Relaxed surfaces of SSeCd2 (Pna21)

Miller indices refer to the conventional cell with roughly a = 7.4 Å, b = 8.5 Å, c = 6.9 Å. A slab's termination, or an adsorbate's site, needn't be the most stable one. Unless it was free, the lattice is the bulk crystal's, which may come from another functional.

A (010) slab (16 Cd, 8 S and 8 Se atoms), relaxed in r2SCAN:
32
Lattice="6.9208 0 0 0 7.3636 0 0 0 29.359" pbc="T T F"
Se 3.43 3.215 7.036
S 6.901 0.514 7.146
Cd 2.318 1.003 7.714
Cd 5.82 2.636 7.77
Cd 6.177 6.672 9.228
Cd 2.604 4.245 9.313
S 0.027 4.242 9.368
Se 3.502 6.752 9.401
Se 0.039 0.62 11.449
S 3.498 3.107 11.448
Cd 6.06 3.123 11.493
Cd 2.7 0.682 11.589
Cd 2.708 4.354 13.522
S 3.51 6.771 13.63
Cd 6.063 6.809 13.642
Se 0.051 4.315 13.66
S 0.05 0.592 15.729
Cd 2.603 0.554 15.717
Se 3.511 3.049 15.699
Cd 6.168 3.009 15.837
Cd 6.161 6.682 17.77
Cd 2.599 4.241 17.866
S 0.037 4.256 17.911
Se 3.499 6.744 17.91
Se 0.042 0.611 19.958
S 3.488 3.122 19.991
Cd 6.065 3.118 20.046
Cd 2.716 0.691 20.131
Cd 2.36 4.728 21.589
Cd 5.778 6.361 21.645
S 3.44 6.85 22.213
Se 6.89 4.148 22.323

A (100) slab (16 Cd, 8 S and 8 Se atoms), relaxed in r2SCAN:
32
Lattice="6.9208 0 0 0 8.4994 0 0 0 26.7646" pbc="T T F"
Se 3.341 7.448 6.951
S 3.395 3.177 7.129
Cd 5.71 7.374 7.825
Cd 5.681 3.248 7.91
Cd 2.632 5.285 8.266
Cd 2.764 1.086 8.381
Se 0.052 1.057 8.527
S 0.037 5.314 8.526
Se 3.528 5.316 10.823
S 3.525 1.064 10.87
Cd 6.073 1.01 11.048
Cd 6.187 5.364 10.99
Cd 2.637 7.489 12.041
Cd 2.756 3.142 12.128
Se 0.09 3.184 12.229
S 0.083 7.441 12.198
Se 3.55 7.434 14.536
S 3.544 3.191 14.566
Cd 6.216 7.392 14.636
Cd 6.097 3.239 14.724
Cd 2.612 5.259 15.716
Cd 2.726 1.115 15.775
Se 0.067 1.067 15.941
S 0.064 5.314 15.895
S 3.497 1.064 18.239
Se 3.513 5.307 18.237
Cd 6.225 5.336 18.384
Cd 6.092 1.035 18.498
Cd 2.25 3.124 18.94
Cd 2.221 7.497 18.854
S 6.856 7.427 19.635
Se 6.801 3.198 19.813

A (110) slab (16 Cd, 8 S and 8 Se atoms), relaxed in r2SCAN with the first 12 atoms held:
32
Lattice="6.9208 0 0 0 11.2455 0 0 0 24.5669" pbc="T T F"
S 3.459 2.824 10.449
Cd 6.009 2.891 10.435
Cd 2.549 9.247 11.282
S 6.919 9.224 11.346
Cd 6.118 6.836 11.743
Se 3.46 6.814 11.812
Se -0.001 2.02 12.767
Cd 2.658 2.09 12.755
Se 3.46 10.843 13.192
Cd 6.118 10.772 13.204
Se -0.001 6.048 14.148
Cd 2.658 6.027 14.217
Se 6.814 8.609 7.049
Se 3.372 5.869 7.478
Cd 2.313 8.194 7.774
Cd 5.785 6.508 8.089
Se 6.796 1.377 8.418
S 3.467 10.067 9.042
Cd 6.093 10.179 9.061
Cd 2.275 1.028 9.153
Cd 2.576 5.166 9.882
S 6.919 5.24 9.951
S 3.443 3.616 14.632
Cd 6.013 3.616 14.727
Cd 5.665 7.891 15.49
S 0.001 10.045 15.526
Cd 2.61 9.875 15.59
S 3.353 7.534 16.109
Cd 2.268 2.298 16.436
Cd 5.744 0.676 16.771
S 6.853 2.858 16.969
Se 3.347 0.254 17.549

A (320) slab (40 Cd, 20 S and 20 Se atoms), relaxed in r2SCAN:
80
Lattice="6.9208 0 0 0 29.4455 0 0 0 23.0321" pbc="T T F"
Se 3.445 0.345 7.048
S 0 10.56 7.111
Se 6.914 18 7.071
Se 3.45 22.544 7.08
Se 6.915 25.298 7.136
S 0.004 3.128 7.176
S 3.464 7.873 7.171
S 3.473 15.339 7.207
Cd 5.83 0.998 7.704
Cd 2.337 2.57 7.682
Cd 5.778 8.468 7.697
Cd 2.308 9.974 7.675
Cd 5.817 15.788 7.794
Cd 2.39 17.463 7.812
Cd 5.864 23.049 7.798
Cd 2.416 24.782 7.823
Cd 6.212 11.724 9.234
Se 3.531 4.238 9.325
Cd 6.215 4.222 9.332
Se 0.068 6.773 9.315
Cd 2.751 6.79 9.337
Se 3.528 11.655 9.294
S 0.063 14.162 9.33
Cd 2.638 14.162 9.266
Cd 6.105 19.104 9.319
Cd 2.645 21.43 9.32
S 3.527 19.03 9.43
S 0.068 21.505 9.436
Cd 6.112 26.329 9.418
Se 0.077 28.844 9.433
Cd 2.766 28.781 9.39
S 3.532 26.334 9.465
S 3.524 0.586 11.512
Cd 2.63 2.991 11.481
S 0.063 3.102 11.521
S 3.522 7.973 11.491
Cd 6.091 7.969 11.492
Cd 2.736 10.418 11.495
Se 0.059 10.487 11.489
Se 3.519 15.31 11.524
Cd 6.196 15.269 11.484
Se 0.059 17.824 11.508
Cd 2.735 17.865 11.548
Se 3.519 22.647 11.544
Cd 6.197 22.716 11.537
S 0.062 25.161 11.541
Cd 2.631 25.165 11.54
Cd 6.09 0.698 11.551
Se 3.537 4.29 13.599
Cd 6.226 4.353 13.642
S 0.071 6.8 13.567
Cd 2.651 6.805 13.614
S 3.528 11.629 13.596
S 0.067 14.104 13.602
Cd 6.105 11.704 13.712
Cd 2.645 14.03 13.713
S 3.523 18.972 13.702
Se 0.068 21.479 13.738
Cd 6.212 26.344 13.695
Se 3.528 26.361 13.717
Se 0.071 28.897 13.707
Cd 2.755 28.912 13.7
Cd 6.098 18.972 13.766
Cd 2.752 21.41 13.798
Cd 5.876 8.352 15.21
Cd 2.404 10.085 15.235
Cd 5.85 15.671 15.22
Cd 2.357 17.346 15.238
Cd 5.798 1.118 15.35
Cd 2.369 2.691 15.329
Cd 2.318 24.666 15.335
Cd 5.768 23.16 15.357
S 0.013 17.795 15.825
S 3.465 0.56 15.856
Se 3.454 7.836 15.896
S 3.461 22.574 15.921
S 0.003 25.261 15.862
Se 6.905 3.344 15.984
Se 6.91 10.59 15.952
Se 3.454 15.135 15.961

A (120) slab (24 Cd, 12 S and 12 Se atoms), relaxed in r2SCAN:
48
Lattice="6.9208 0 0 0 17.0037 0 0 0 23.1128" pbc="T T F"
Se 6.847 4.259 7.013
Se 6.864 8.504 6.981
S 6.881 12.742 7.069
S 6.871 17 7.1
Cd 2.296 4.346 7.892
Cd 2.286 8.524 7.94
Cd 2.23 12.659 7.899
Cd 2.248 16.982 7.851
Cd 6.233 14.861 8.25
Cd 6.104 10.665 8.261
Cd 6.253 2.087 8.365
Cd 6.126 6.394 8.375
Se 3.544 2.133 8.542
Se 3.544 14.828 8.548
S 3.52 6.426 8.585
S 3.52 10.623 8.585
S 0.095 6.36 10.827
Se 0.098 10.63 10.823
Se 0.095 14.9 10.85
S 0.092 2.124 10.853
Cd 2.656 6.374 11.017
Cd 2.645 2.057 11.069
Cd 2.763 10.699 11.06
Cd 2.752 14.885 11.119
Cd 6.106 0.072 12.044
Cd 6.212 4.248 11.994
Cd 6.223 8.434 12.053
Cd 6.116 12.759 12.096
S 3.553 0.005 12.26
Se 3.556 4.233 12.263
Se 3.558 8.503 12.29
S 3.555 12.773 12.286
S 0.06 8.51 14.528
S 0.06 12.707 14.528
Se 0.083 4.305 14.565
Se 0.083 17 14.57
Cd 2.792 0.043 14.748
Cd 2.666 12.739 14.738
Cd 2.773 4.272 14.863
Cd 2.643 8.468 14.851
Cd 5.691 6.474 15.214
Cd 5.747 10.609 15.173
Cd 5.756 14.787 15.22
Cd 5.708 2.151 15.262
S 3.41 2.133 16.012
S 3.421 6.391 16.043
Se 3.404 10.629 16.132
Se 3.387 14.874 16.1

A (210) slab (32 Cd, 16 S and 16 Se atoms), relaxed in r2SCAN with the first 24 atoms held:
64
Lattice="6.9208 0 0 0 18.5251 0 0 0 27.2935" pbc="T T F"
Cd 6.118 13.826 11.367
Se 3.46 13.898 11.377
Se -0.001 16.335 11.699
Cd 2.658 16.406 11.709
Se 3.46 2.671 12.228
Cd 6.118 2.712 12.169
Cd 2.549 5.15 12.453
S 6.919 5.109 12.508
S 3.459 10 13.108
Cd 6.009 10.068 13.115
Cd 2.549 12.366 13.34
S 6.919 12.434 13.347
S 3.459 17.325 13.947
Cd 6.009 17.284 14.001
Se -0.001 1.238 14.227
Cd 2.658 1.197 14.285
Cd 6.118 6.027 14.745
Se 3.46 6.098 14.755
Se -0.001 8.536 15.077
Cd 2.658 8.607 15.087
Cd 6.118 13.438 15.548
Se 3.46 13.397 15.606
Cd 2.549 15.876 15.832
S 6.919 15.835 15.886
S 3.395 14.319 7.151
Se 6.853 16.981 7.313
Se 3.384 3.06 7.797
Cd 5.728 14.721 7.777
Cd 2.329 16.361 7.997
Se 6.852 5.773 8.163
Cd 5.811 3.455 8.541
Se 3.35 10.325 8.613
Cd 2.366 5.214 8.78
Cd 2.639 12.811 9.035
S 0.021 12.937 9.112
Cd 5.753 10.743 9.31
S 3.46 17.802 9.737
Cd 6.04 17.851 9.661
Cd 2.588 1.681 9.889
S 0.006 1.712 9.976
Cd 6.032 6.529 10.546
S 3.457 6.605 10.575
Cd 2.704 9.076 10.823
Se 0.017 9.027 10.865
S 3.467 2.212 16.467
Cd 6.046 2.181 16.572
S 6.914 4.608 16.709
Cd 2.57 4.6 16.794
S 3.457 9.485 17.342
Cd 6.03 9.456 17.434
Se 6.916 11.957 17.603
Cd 2.676 11.894 17.693
Cd 2.284 0.587 17.943
Cd 6.21 16.906 18.149
Se 3.485 16.806 18.154
Cd 5.8 6.009 18.483
Se 6.803 0.876 18.704
Cd 2.292 7.706 18.701
Se 3.39 5.426 19.156
S 6.866 8.056 19.344
Cd 5.697 13.459 19.387
Cd 2.225 14.943 19.558
S 3.395 12.82 19.922
S 6.842 15.48 20.151

A (210) slab (64 Cd, 32 S and 32 Se atoms), relaxed in r2SCAN:
128
Lattice="6.9208 0 0 0 37.0501 0 0 0 28.1326" pbc="T T F"
S 3.437 33.28 7.112
S 6.908 35.938 7.371
Cd 5.735 33.812 7.733
Cd 2.29 35.292 7.896
S 3.459 3.65 7.954
S 3.445 22.133 7.972
Se 6.897 6.272 8.118
Se 6.902 24.782 8.154
Se 3.418 29.334 8.539
Cd 5.795 4.003 8.64
Se 3.43 10.873 8.615
Cd 5.771 22.522 8.639
Cd 2.374 5.682 8.828
Cd 2.377 24.163 8.848
Se 6.898 13.571 8.977
Cd 2.795 31.824 9.085
Se 0.076 31.958 9.146
Cd 5.846 11.264 9.407
Se 3.416 18.123 9.393
Cd 5.789 29.656 9.388
Cd 2.402 13.006 9.637
Cd 6.184 36.889 9.584
Se 3.507 36.792 9.684
Cd 2.604 2.235 9.839
Cd 2.668 20.597 9.819
S 0.038 2.233 10.01
S 0.066 20.767 10.002
Cd 5.79 18.577 10.17
Cd 6.064 7.17 10.443
Cd 6.069 25.67 10.481
S 3.495 7.075 10.607
S 3.499 25.602 10.59
Cd 2.616 28.021 10.646
Cd 2.61 9.472 10.676
S 0.039 9.531 10.852
S 0.054 28.038 10.873
Cd 6.064 14.365 11.336
S 3.526 32.888 11.349
S 3.493 14.392 11.436
Cd 6.088 32.922 11.475
Cd 2.737 16.861 11.58
Se 0.057 16.848 11.714
Cd 2.734 35.291 11.743
Se 0.065 35.404 11.681
Se 3.515 3.181 12.184
Se 3.523 21.669 12.166
Cd 6.179 3.094 12.303
Cd 6.194 21.684 12.284
Se 0.052 5.633 12.46
Se 0.07 24.19 12.531
Cd 2.718 5.688 12.623
Cd 2.744 24.186 12.581
Se 3.512 10.486 12.998
Se 3.535 28.99 12.972
Cd 6.183 10.493 13.098
Cd 6.197 29.016 13.111
S 0.051 12.923 13.28
S 0.08 31.437 13.33
Cd 2.64 31.469 13.27
Cd 2.613 12.967 13.372
S 3.519 17.789 13.858
S 3.534 36.324 13.927
Cd 6.073 17.853 14.004
Cd 6.096 36.394 13.976
Cd 2.612 1.654 14.128
S 0.074 20.232 14.205
Cd 2.635 20.163 14.157
S 0.059 1.717 14.274
Cd 6.074 6.54 14.761
S 3.54 25.12 14.802
S 3.511 6.584 14.852
Cd 6.1 25.088 14.863
Cd 2.722 9.014 15.034
Cd 2.736 27.541 15.021
Se 0.052 9.021 15.135
Se 0.074 27.567 15.16
Cd 6.178 13.818 15.51
Se 3.53 32.367 15.602
Cd 6.205 32.371 15.552
Se 3.512 13.874 15.672
Cd 2.718 16.413 15.83
Cd 2.734 34.873 15.848
Se 0.054 16.326 15.949
Se 0.063 34.888 15.967
Se 3.517 2.659 16.419
Cd 6.195 21.266 16.39
Se 3.526 21.153 16.452
Cd 6.197 2.646 16.553
S 0.033 5.115 16.697
Cd 2.628 23.635 16.657
Cd 2.604 5.142 16.797
S 0.066 23.669 16.784
S 3.5 9.976 17.28
S 3.514 28.519 17.259
Cd 6.07 10.035 17.457
S 0.035 12.432 17.526
Cd 6.077 28.536 17.487
S 0.039 30.955 17.542
Cd 2.604 12.337 17.69
Cd 2.608 30.887 17.652
Cd 2.33 0.93 17.962
S 3.499 17.274 18.123
S 3.527 35.79 18.13
Cd 6.064 17.272 18.293
Cd 6.128 35.96 18.313
Se 0.047 19.765 18.449
Cd 5.862 6.5 18.496
Cd 2.723 19.668 18.549
Se 6.876 1.384 18.74
Cd 2.385 8.243 18.725
Cd 2.329 26.901 18.745
Se 3.537 24.599 18.987
Cd 6.255 24.733 19.048
Se 3.437 5.936 19.155
Cd 5.834 13.825 19.305
Cd 5.838 32.394 19.285
Se 6.891 8.634 19.517
Cd 2.335 15.504 19.493
Cd 2.311 34.035 19.494
Se 6.878 27.223 19.593
Se 3.437 13.235 20.015
Se 3.441 31.775 19.979
S 6.919 15.857 20.179
Cd 5.75 21.265 20.236
S 6.906 34.424 20.161
Cd 2.275 22.745 20.399
S 3.447 20.619 20.762
S 6.897 23.277 21.021

A (110) slab (32 Cd, 16 S and 16 Se atoms), relaxed in r2SCAN:
64
Lattice="6.9208 0 0 0 22.491 0 0 0 25.9597" pbc="T T F"
Se 6.894 19.808 7.012
Se 3.441 17.114 7.468
Cd 2.377 19.436 7.821
Cd 5.852 17.741 8.109
Se 6.875 1.337 8.316
Se 6.919 12.549 8.349
S 3.472 9.991 9.031
Cd 6.14 21.406 8.98
S 3.528 21.286 9.119
Cd 2.313 0.989 9.168
Cd 2.389 12.193 9.22
Cd 5.824 10.528 9.513
S 6.915 5.267 9.75
Cd 2.624 16.359 9.84
S 0.057 16.492 9.984
Cd 6.141 2.919 10.278
Cd 6.083 14.115 10.286
S 3.536 2.788 10.444
Cd 2.281 4.957 10.504
S 3.517 14.055 10.496
S 0.051 9.209 11.331
Cd 2.629 9.229 11.272
S 0.083 20.493 11.267
Cd 2.646 20.471 11.406
Cd 6.181 6.752 11.606
Se 3.549 18.012 11.757
Cd 6.22 18.12 11.813
Se 3.517 6.79 11.872
Se 0.066 2.063 12.698
Se 0.088 13.268 12.672
Cd 2.743 2.074 12.779
Cd 2.765 13.316 12.84
Cd 6.226 22.037 13.12
Cd 6.203 10.789 13.18
Se 3.526 10.8 13.262
Se 3.548 22.086 13.287
Se 0.057 6.073 14.087
Cd 2.76 17.234 14.147
Se 0.089 17.341 14.203
Cd 2.72 6.111 14.354
S 3.511 3.653 14.628
Cd 6.107 14.883 14.554
Cd 6.09 3.634 14.687
S 3.543 14.861 14.693
Cd 5.741 7.905 15.456
S 0.076 10.075 15.516
S 0.057 21.299 15.464
Cd 2.681 9.943 15.682
Cd 2.622 21.239 15.674
S 3.517 18.862 15.976
Cd 6.084 18.995 16.119
S 3.455 7.596 16.209
Cd 2.364 2.334 16.447
Cd 5.849 0.67 16.74
Cd 5.774 11.874 16.792
S 0.068 14.068 16.841
S 0.011 2.871 16.929
Cd 2.679 13.948 16.98
Se 3.459 0.314 17.611
Se 3.414 11.526 17.644
Cd 2.391 17.612 17.851
Cd 5.838 15.917 18.139
Se 6.901 18.24 18.491
Se 3.433 15.546 18.948
